Relaxed point defects in Ag4Bi2O5 (Pnna)

Each is one defect in a periodic cell, named by the atoms that it adds and removes. Nearby atoms may have rearranged, and its site needn't be the most stable one. Unless it was free, the lattice is the bulk crystal's, which may come from another functional.

One interstitial H atom (Ag32Bi16HO40, charge +1), loosely relaxed in r2SCAN:
89
Lattice="0 5.8379 -8.7307 0 -5.8379 -8.7307 -14.2833 0 0" pbc="T T T"
Ag -10.724 0.074 -16.906
Ag -6.004 -0.04 -16.248
Ag -1.087 0.162 -16.098
Ag -3.56 -1.429 -15.284
O -6.565 0.247 -14.241
O -0.678 -0.336 -14.051
O -12.545 -2.062 -14.042
Bi -8.761 0.028 -13.867
O -8.775 2.14 -13.776
Bi -12.752 -0.018 -13.611
O -3.63 0.037 -13.643
Ag -3.579 -2.949 -12.56
Ag -3.489 2.944 -12.571
O -10.751 0.009 -12.461
O -1.55 2.119 -12.46
O -5.501 -2.152 -12.365
Ag -13.2 -3.353 -12.274
Bi -5.641 -0.037 -12.337
Bi -1.82 0.028 -12.323
O -7.83 -0.379 -12.001
Ag -8.262 -3.019 -11.858
Ag -8.268 2.833 -11.817
Ag -13.146 3.053 -11.759
O -13.672 -0.3 -11.637
H -13.608 -1.201 -11.184
Ag -10.663 -1.479 -10.934
Ag -10.63 4.371 -10.918
Ag -10.755 1.475 -10.81
O -13.721 -2.562 -10.166
Ag -8.276 0.077 -9.996
O -7.809 -2.565 -9.852
O -13.649 2.637 -9.788
O -7.757 3.316 -9.839
Bi -1.688 -2.897 -9.586
Bi -5.59 -2.891 -9.498
O -5.513 -0.765 -9.518
Bi -5.536 2.994 -9.51
O -5.411 5.116 -9.468
O -1.503 -5.006 -9.402
O -10.725 -2.952 -9.394
Ag -13.258 0.447 -9.387
O -1.668 0.865 -9.437
Bi -1.626 2.989 -9.444
Ag -3.596 0.044 -9.306
O -10.698 2.984 -9.205
Bi -12.783 -2.926 -8.292
O -3.619 -2.9 -8.227
O -3.552 2.957 -8.198
Ag -10.629 -0.036 -8.128
O -12.695 5.239 -8.052
O -8.765 -5.065 -8.039
Bi -8.76 -2.945 -7.997
O -8.724 0.812 -8.037
Bi -8.698 2.927 -7.966
Bi -12.688 3.128 -7.855
O -0.686 -2.533 -7.766
O -12.502 -0.892 -7.775
O -6.55 -3.171 -7.608
O -6.463 2.635 -7.63
O -0.648 3.381 -7.598
Ag -6.009 -0.028 -7.543
Ag -1.184 0.08 -7.499
Ag -3.636 -4.352 -6.578
Ag -3.563 -1.452 -6.588
Ag -3.62 1.473 -6.569
Ag -1.103 -3.049 -5.75
Ag -6.008 -2.841 -5.604
Ag -1.16 2.853 -5.63
Ag -5.998 2.973 -5.607
O -0.642 -0.409 -5.531
O -6.471 0.298 -5.51
Bi -12.685 -0.206 -5.258
Bi -8.7 -0.013 -5.151
O -8.742 2.104 -5.092
O -12.701 -2.309 -5.033
Ag -10.657 2.927 -4.983
Ag -10.731 -2.988 -4.919
O -3.554 -0.007 -4.94
O -10.689 -0.078 -3.9
Bi -1.619 -0.041 -3.686
O -1.641 2.085 -3.692
O -5.437 -2.151 -3.649
Bi -5.542 -0.029 -3.629
O -7.75 -0.351 -3.278
O -13.647 0.247 -3.323
Ag -10.727 1.415 -2.294
Ag -13.145 -0.119 -1.336
Ag -8.259 0.073 -1.278
Ag -3.459 0.035 -0.553

One interstitial H atom (Ag32Bi16HO40, charge -1), relaxed in r2SCAN:
89
Lattice="0 5.8379 -8.7307 0 -5.8379 -8.7307 -14.2833 0 0" pbc="T T T"
Ag -10.747 0.173 -16.783
Ag -6.015 -0.04 -16.263
Ag -1.151 0.062 -16.207
Ag -3.625 1.459 -15.276
O -0.698 -0.383 -14.209
O -6.491 0.262 -14.238
Bi -12.717 -0.098 -13.868
Bi -8.738 0.07 -13.879
O -12.657 -2.237 -13.812
O -8.609 2.176 -13.751
O -3.597 -0.004 -13.626
O -10.727 -0.02 -12.576
Ag -3.577 -2.923 -12.521
Ag -3.567 2.917 -12.52
O -5.508 -2.157 -12.353
Bi -5.581 -0.035 -12.351
O -1.639 2.135 -12.388
Bi -1.61 0.01 -12.339
O -7.795 -0.366 -12.007
O -13.687 0.298 -11.991
Ag -13.134 2.98 -11.891
Ag -8.287 -2.981 -11.83
Ag -13.152 -2.873 -11.83
Ag -8.287 2.845 -11.785
Ag -10.751 -4.381 -10.878
Ag -10.694 -1.458 -10.915
Ag -10.752 1.464 -10.949
Ag -13.152 -0.042 -9.996
Ag -8.288 0.066 -10.001
O -13.667 2.634 -9.88
O -13.688 -3.208 -9.835
O -7.791 -2.555 -9.822
O -7.793 3.291 -9.81
Bi -5.577 -2.884 -9.474
Bi -1.612 -2.927 -9.484
O -5.507 -0.762 -9.471
O -1.646 0.776 -9.463
Bi -5.569 2.944 -9.476
Bi -1.602 2.895 -9.499
O -5.487 5.062 -9.491
O -1.637 -5.052 -9.437
O -10.725 -2.895 -9.254
Ag -3.576 0.004 -9.303
O -10.717 2.903 -9.269
O -3.596 -2.915 -8.194
Ag -10.71 0.05 -8.176
O -3.595 2.919 -8.203
O -8.608 -5.09 -8.072
Bi -12.714 -2.822 -7.955
O -12.657 -0.68 -8.014
O -8.761 0.795 -8.03
Bi -12.701 2.925 -8.002
Bi -8.755 2.916 -7.964
O -12.671 5.03 -7.983
Bi -8.737 -2.984 -7.949
O -6.491 -3.174 -7.587
O -0.695 -2.539 -7.614
O -6.521 2.631 -7.598
O -0.659 3.193 -7.631
Ag -6.016 -0.05 -7.505
Ag -1.159 0.078 -7.48
Ag -3.567 4.381 -6.551
H -10.884 -4.375 -6.548
Ag -3.567 -1.462 -6.54
Ag -3.619 1.459 -6.546
Ag -1.151 -2.983 -5.618
Ag -6.015 -2.877 -5.56
Ag -1.158 2.844 -5.614
Ag -6.017 2.97 -5.588
O -0.659 -0.268 -5.463
O -6.521 0.288 -5.493
O -12.669 -2.108 -5.112
Bi -12.702 -0.003 -5.092
Bi -8.758 0.001 -5.133
O -8.762 2.123 -5.07
Ag -10.746 -3.085 -5.039
O -3.595 0 -4.889
Ag -10.709 2.872 -4.921
O -10.716 0.018 -3.826
O -5.489 -2.141 -3.6
Bi -5.569 -0.023 -3.615
Bi -1.601 0.025 -3.595
O -1.647 2.144 -3.631
O -7.795 -0.368 -3.284
O -13.666 0.289 -3.214
Ag -10.697 -1.459 -2.182
Ag -8.289 0.076 -1.307
Ag -13.133 -0.06 -1.204
Ag -3.565 0.003 -0.573

One interstitial H atom (Ag32Bi16HO40, atomic moments summing to 0.7 μB), loosely relaxed in r2SCAN:
89
Lattice="0 5.8379 -8.7307 0 -5.8379 -8.7307 -14.2833 0 0" pbc="T T T"
Ag -10.727 0.064 -16.905
Ag -6.001 -0.034 -16.246
Ag -1.075 0.16 -16.121
Ag -3.553 -1.43 -15.278
O -6.565 0.256 -14.24
O -12.563 -2.055 -14.057
O -0.685 -0.327 -14.07
Bi -8.778 0.027 -13.864
O -8.779 2.14 -13.777
Bi -12.759 0.004 -13.643
O -3.633 0.036 -13.641
Ag -3.578 -2.955 -12.557
Ag -3.486 2.938 -12.578
O -10.738 0.018 -12.482
O -5.503 -2.144 -12.364
O -1.543 2.109 -12.449
Ag -13.199 -3.373 -12.265
Bi -5.636 -0.029 -12.342
Bi -1.805 0.012 -12.317
O -7.829 -0.376 -12.004
Ag -8.271 -3.017 -11.861
Ag -8.272 2.838 -11.815
Ag -13.16 3.041 -11.784
O -13.675 -0.292 -11.65
H -13.607 -1.194 -11.21
Ag -10.673 -1.473 -10.94
Ag -10.645 4.368 -10.914
Ag -10.762 1.478 -10.817
O -13.724 -2.565 -10.16
Ag -8.28 0.081 -9.999
O -7.809 -2.563 -9.856
O -13.653 2.664 -9.798
O -7.749 3.313 -9.835
Bi -1.677 -2.878 -9.603
Bi -5.59 -2.887 -9.497
O -5.517 -0.763 -9.519
Bi -5.527 2.994 -9.5
O -5.415 5.117 -9.467
O -1.507 -4.994 -9.417
O -10.716 -2.944 -9.383
Ag -13.252 0.45 -9.4
O -1.665 0.874 -9.448
Bi -1.604 3 -9.445
Ag -3.595 0.049 -9.307
O -10.678 2.987 -9.202
Bi -12.783 -2.927 -8.284
O -3.627 -2.897 -8.23
O -3.557 2.965 -8.19
Ag -10.637 -0.023 -8.148
O -8.765 -5.061 -8.05
Bi -8.769 -2.942 -8.005
O -8.714 0.818 -8.039
Bi -8.704 2.932 -7.964
O -12.697 5.22 -8.027
O -0.688 -2.544 -7.761
O -12.509 -0.889 -7.761
Bi -12.695 3.099 -7.826
O -6.551 -3.17 -7.612
O -6.459 2.635 -7.626
O -0.647 3.355 -7.576
Ag -6.007 -0.022 -7.545
Ag -1.173 0.078 -7.513
Ag -3.622 -4.35 -6.579
Ag -3.562 -1.451 -6.594
Ag -3.607 1.476 -6.565
Ag -1.086 -3.044 -5.734
Ag -6.006 -2.847 -5.607
Ag -1.14 2.851 -5.59
Ag -5.996 2.97 -5.602
O -0.645 -0.398 -5.536
O -6.469 0.3 -5.512
Bi -12.692 -0.174 -5.263
Bi -8.707 -0.015 -5.151
O -8.735 2.099 -5.096
O -12.704 -2.29 -5.05
Ag -10.738 -2.978 -4.923
O -3.563 -0.014 -4.944
Ag -10.676 2.906 -4.943
O -10.67 -0.094 -3.898
O -5.439 -2.154 -3.653
Bi -1.606 -0.068 -3.672
O -1.647 2.06 -3.659
Bi -5.534 -0.031 -3.637
O -7.745 -0.359 -3.283
O -13.661 0.196 -3.298
Ag -10.737 1.413 -2.287
Ag -13.156 -0.124 -1.304
Ag -8.265 0.072 -1.287
Ag -3.461 0.041 -0.55
